Relaxed structures from a DFT study of the aqueous oxidation of the Si-Si bond of SiH(OSiH3)(SiH3)-SiH3 (a cluster model of silicon's native oxide) by peracetic acid; 3 further explicit waters, multistep oxidation

They can include metastable forms and fragments. Learned potentials proposed many of the starting structures.

The reactants' complex (2 C, 20 H, 7 O and 4 Si atoms, singlet), relaxed in B3LYP-D4 in a continuum of water:
33
pbc="F F F"
Si 1.338 -1.62 0.946
O 1.204 -0.04 0.44
Si 1.738 1.446 1.004
Si 1.471 1.589 3.339
Si 0.619 3.197 -0.097
O -1.901 0.302 -2.087
O -1.948 0.81 -0.752
C -2.007 -0.155 0.191
C -2.178 0.445 1.552
O -1.947 -1.343 -0.055
O -1.726 -3.033 -2.269
O 0.747 -2.536 -3.326
O 0.665 0.016 -2.378
H 0.972 -2.485 -0.193
H 0.435 -1.847 2.097
H 2.738 -1.879 1.361
H 3.193 1.546 0.697
H 2.196 2.791 3.829
H 2.037 0.382 4
H 0.038 1.706 3.711
H 0.537 2.965 -1.561
H -0.746 3.394 0.448
H 1.408 4.435 0.149
H -0.896 0.202 -2.243
H -3.227 0.296 1.854
H -1.949 1.516 1.562
H -1.536 -0.095 2.261
H -2.412 -2.833 -2.924
H -1.833 -2.348 -1.573
H 1.384 -3.101 -2.863
H -0.137 -2.791 -2.958
H 0.941 -0.02 -1.442
H 0.784 -0.908 -2.72

The products' complex (2 C, 20 H, 7 O and 4 Si atoms, singlet), relaxed in B3LYP-D4 in a continuum of water:
33
pbc="F F F"
Si 0.466 -2.638 2.142
O -0.453 -1.476 1.426
Si -1.428 -0.171 1.51
Si -3.017 -0.222 -0.222
Si -0.57 2.822 1.596
O -0.469 1.177 1.402
O -0.177 -0.463 -1.614
C 0.47 -1.506 -1.521
C -0.011 -2.812 -2.08
O 1.626 -1.581 -0.895
O 2.78 2.611 -1.03
O 0.234 2.239 -1.896
O 2.212 0.466 0.561
H -0.098 -2.96 3.476
H 1.857 -2.158 2.3
H 0.441 -3.846 1.287
H -2.066 -0.144 2.853
H -4.369 -0.061 0.383
H -2.818 0.89 -1.184
H -2.991 -1.522 -0.937
H -1.617 3.37 0.703
H -0.914 3.127 3.005
H 0.752 3.389 1.259
H 1.341 0.708 0.931
H 0.828 -3.414 -2.454
H -0.756 -2.644 -2.867
H -0.486 -3.373 -1.258
H 2.488 1.256 0.031
H 1.861 2.582 -1.401
H 2.821 3.435 -0.521
H 0.085 2.365 -2.845
H 1.856 -0.718 -0.392
H 0.123 1.272 -1.748

An intermediate (2 C, 20 H, 7 O and 4 Si atoms, singlet), relaxed in B3LYP-D4 in a continuum of water:
33
pbc="F F F"
Si 4.526 1.84 -0.453
O 2.919 2.04 -0.266
Si 1.501 1.005 -0.359
Si 1.091 1.151 1.95
Si 0.387 2.443 -1.843
O -0.065 -0.359 -0.575
O -1.302 0.203 -0.115
C -2.368 -0.147 -0.849
C -3.6 0.562 -0.371
O -2.323 -0.929 -1.783
O 0.009 -2.604 0.471
O -1.237 -2.4 2.753
O -1.532 -3.609 -1.355
H 4.868 1.418 -1.839
H 5.061 0.806 0.476
H 5.211 3.128 -0.17
H 2.177 -0.217 -0.886
H 0.801 2.566 2.323
H 2.329 0.77 2.69
H -0.016 0.32 2.495
H 1.269 2.722 -3.013
H -0.915 1.963 -2.379
H 0.136 3.758 -1.184
H 0.02 -1.614 0.061
H -3.881 1.301 -1.138
H -3.436 1.075 0.584
H -4.418 -0.167 -0.282
H -0.463 -2.556 1.367
H -0.591 -3.12 -0.166
H -1.075 -1.503 3.09
H -0.895 -2.991 3.443
H -2.301 -4.119 -1.056
H -1.889 -2.736 -1.622
